Relaxed structures: Fm-3m ErAs(100) on P63/mmc Er(10-10)

6 cells of ErAs(100) on 5 of Er(10-10), with [01-3] along [2-423]; the film is strained by +1.3% and −1.7% in the plane and +0.3% along its normal. The learned potential PET-MAD placed the film on the substrate, for up to three pairs of terminations. DFT then relaxed up to 6 Å on each side of the interface, with the rest of the substrate held and the rest of the film rigid, and the same atoms of each slab alone.

The interface (30 As and 70 Er atoms), relaxed in r2SCAN+rVV10:
100
Lattice="-7.1369 5.5164 0 -3.5685 -11.0329 0 0 0 38.4" pbc="T T F"
Er -5.364 -6.897 6.833
Er -8.933 -1.381 6.833
Er -5.364 -1.381 6.833
Er -1.796 -1.381 6.833
Er -5.364 4.136 6.833
Er -3.58 -9.659 7.974
Er -7.149 -4.142 7.974
Er -3.58 -4.142 7.974
Er -7.149 1.374 7.974
Er -3.58 1.374 7.974
Er -7.143 -6.897 9.949
Er -3.574 -6.897 9.949
Er -7.143 -1.381 9.949
Er -3.574 -1.381 9.949
Er -7.143 4.136 9.949
Er -8.926 -4.14 11.051
Er -5.357 -4.14 11.051
Er -1.789 -4.14 11.051
Er -5.357 1.377 11.051
Er -1.789 1.377 11.051
Er -5.342 -6.931 13.17
Er -5.382 -1.367 13.192
Er -1.789 -1.382 13.207
Er -8.941 -1.349 13.172
Er -5.334 4.121 13.192
Er -3.524 -9.643 14.148
Er -3.622 -4.153 14.147
Er -7.141 -4.139 14.062
Er -7.155 1.384 14.101
Er -3.559 1.368 14.099
Er -7.002 -6.926 16.121
Er -7.28 -1.354 16.127
Er -3.608 -1.29 16.339
Er -7.107 4.042 16.341
Er -3.571 -6.899 16.474
Er -5.155 -9.653 16.974
Er -8.842 -4.476 16.969
Er -1.995 -4.141 16.974
Er -5.437 -3.808 16.968
Er -5.355 1.376 16.989
As -5.368 -7.84 19.239
As -3.56 -2.447 19.243
As -8.906 -0.452 19.229
As -7.146 5.189 19.246
As -7.137 -4.146 19.403
Er -8.06 -6.919 19.613
Er -6.214 -1.372 19.614
Er -4.458 -5.159 19.749
As -5.353 1.371 19.72
Er -9.816 -3.133 19.751
Er -2.753 0.342 19.758
Er -7.953 2.399 19.758
As -8.035 -6.888 22.409
Er -7.137 -4.146 22.439
Er -3.574 -2.326 22.44
As -6.239 -1.403 22.409
Er -7.132 5.068 22.439
Er -5.375 -7.832 22.45
As -4.453 -5.087 22.454
As -9.821 -3.204 22.455
Er -8.899 -0.46 22.451
As -2.674 0.431 22.463
Er -5.353 1.371 22.502
As -8.032 2.311 22.463
As -5.353 -7.823 25.293
Er -8.029 -6.904 25.293
Er -4.461 -5.065 25.293
As -7.137 -4.146 25.293
Er -9.814 -3.226 25.293
As -3.569 -2.307 25.293
Er -6.245 -1.387 25.293
As -8.921 -0.468 25.293
Er -2.677 0.451 25.293
As -5.353 1.371 25.293
Er -8.029 2.29 25.293
As -7.137 5.048 25.293
Er -5.353 -7.822 28.217
As -8.031 -6.903 28.185
As -4.462 -5.064 28.185
Er -7.138 -4.144 28.217
As -9.815 -3.225 28.185
Er -3.569 -2.306 28.217
As -6.246 -1.386 28.185
Er -8.922 -0.467 28.217
As -2.678 0.453 28.185
Er -5.353 1.372 28.217
As -8.031 2.291 28.185
Er -7.138 5.05 28.217
Er -8.031 -6.901 31.02
Er -4.462 -5.062 31.02
Er -9.815 -3.224 31.02
Er -6.247 -1.385 31.02
Er -2.678 0.454 31.02
Er -8.031 2.293 31.02
As -5.353 -7.82 31.171
As -7.137 -4.143 31.171
As -3.568 -2.304 31.171
As -8.921 -0.465 31.171
As -5.353 1.374 31.171
As -7.137 5.051 31.171

The strained slab of Fm-3m ErAs(100) alone (30 As and 30 Er atoms), relaxed in r2SCAN+rVV10:
60
Lattice="-7.1369 5.5164 0 -3.5685 -11.0329 0 0 0 25.6" pbc="T T F"
As -5.351 -7.827 7.011
As -7.135 -4.149 7.011
As -3.567 -2.31 7.011
As -8.919 -0.471 7.011
As -5.351 1.367 7.011
As -7.135 5.045 7.011
Er -8.027 -6.907 7.175
Er -4.459 -5.068 7.175
Er -9.812 -3.229 7.175
Er -6.243 -1.391 7.175
Er -2.675 0.448 7.175
Er -8.027 2.287 7.175
Er -5.351 -7.827 9.922
Er -7.135 -4.149 9.922
Er -3.567 -2.31 9.922
Er -8.919 -0.471 9.922
Er -5.351 1.367 9.922
Er -7.135 5.045 9.922
As -8.027 -6.907 9.953
As -4.459 -5.068 9.953
As -9.812 -3.23 9.953
As -6.243 -1.391 9.953
As -2.675 0.448 9.953
As -8.027 2.287 9.953
As -5.351 -7.827 12.8
Er -8.027 -6.907 12.8
Er -4.459 -5.069 12.8
As -7.135 -4.149 12.8
Er -9.812 -3.23 12.8
As -3.567 -2.311 12.8
Er -6.243 -1.391 12.8
As -8.919 -0.472 12.8
Er -2.675 0.448 12.8
As -5.351 1.367 12.8
Er -8.027 2.287 12.8
As -7.135 5.045 12.8
Er -5.351 -7.826 15.724
As -8.028 -6.906 15.692
As -4.46 -5.067 15.692
Er -7.136 -4.148 15.724
As -9.813 -3.229 15.692
Er -3.567 -2.309 15.724
As -6.244 -1.39 15.692
Er -8.92 -0.471 15.724
As -2.676 0.449 15.692
Er -5.351 1.368 15.724
As -8.028 2.288 15.692
Er -7.136 5.046 15.724
Er -8.029 -6.905 18.527
Er -4.46 -5.066 18.527
Er -9.813 -3.227 18.527
Er -6.244 -1.389 18.527
Er -2.676 0.45 18.527
Er -8.029 2.289 18.527
As -5.351 -7.824 18.678
As -7.135 -4.146 18.678
As -3.566 -2.308 18.678
As -8.919 -0.469 18.678
As -5.351 1.37 18.678
As -7.135 5.048 18.678
